Relaxed surfaces of Co3Ta2Te10 (C2/m)

Miller indices refer to the conventional cell with roughly a = 31.5 Å, b = 3.7 Å, c = 13.9 Å, beta = 151.9°. A slab's termination, or an adsorbate's site, needn't be the most stable one. Unless it was free, the lattice is the bulk crystal's, which may come from another functional.

A (001) slab (6 Co, 4 Ta and 20 Te atoms), relaxed in r2SCAN+rVV10:
30
Lattice="3.699 0 0 -1.8495 15.8825 0 0 0 25.2955" pbc="T T F"
Te 0 10.688 7.458
Te 0 3.913 7.681
Te 1.849 7.298 7.804
Te 1.849 1.03 8.206
Te 1.849 13.645 8.155
Ta 1.849 9.814 9.298
Co 1.849 3.319 9.426
Ta 0 5.902 9.416
Co 0 12.373 9.42
Co 1.849 15.791 9.508
Te 0 2.102 10.749
Te 0 14.63 10.732
Te 0 8.413 10.888
Te 1.849 11.721 11.121
Te 1.849 5.114 11.288
Te 1.849 15.631 14.007
Te 1.849 9.024 14.175
Te 0 12.332 14.408
Te 1.849 2.76 14.546
Te 0 6.115 14.563
Co 1.849 4.954 15.788
Co 0 1.544 15.869
Co 0 8.372 15.875
Ta 0 14.843 15.879
Ta 1.849 10.932 15.998
Te 0 3.833 17.09
Te 1.849 7.1 17.14
Te 1.849 13.447 17.491
Te 1.849 0.95 17.614
Te 0 10.058 17.838

A (201) slab (9 Co, 6 Ta and 30 Te atoms), relaxed in r2SCAN+rVV10:
45
Lattice="3.699 0 0 -1.8495 27.6687 0 0 0 28.5447" pbc="T T F"
Te 0 22.977 7.644
Te 1.849 25.806 8.899
Ta 1.849 21.781 9.293
Te 1.849 1.368 9.629
Te 0 4.292 9.773
Te 0 19.849 9.903
Co 0 24.334 9.896
Co 1.849 27.651 10.65
Te 1.849 7.559 10.684
Te 0 10.963 11.087
Co 1.849 3.317 11.338
Te 1.849 23.284 11.4
Te 0 26.256 11.596
Ta 0 5.819 11.926
Te 0 1.829 12.355
Te 1.849 13.661 12.481
Ta 1.849 9.703 12.679
Co 0 12.128 13.405
Te 0 16.877 13.358
Te 1.849 4.626 13.57
Te 1.849 19.798 13.618
Te 0 7.957 13.888
Co 1.849 15.443 14.272
Te 0 22.928 14.656
Te 1.849 11.087 14.926
Te 1.849 26.259 14.975
Co 0 18.757 15.14
Te 0 14.008 15.186
Ta 1.849 21.182 15.866
Te 1.849 17.224 16.064
Te 1.849 1.387 16.19
Ta 0 25.066 16.618
Te 0 4.629 16.949
Te 1.849 7.601 17.144
Co 1.849 27.568 17.207
Te 0 19.922 17.457
Co 1.849 3.234 17.895
Te 1.849 23.326 17.861
Co 0 6.551 18.648
Te 0 11.036 18.642
Te 0 26.593 18.771
Te 0 1.848 18.915
Ta 1.849 9.104 19.252
Te 1.849 5.079 19.646
Te 0 7.908 20.9
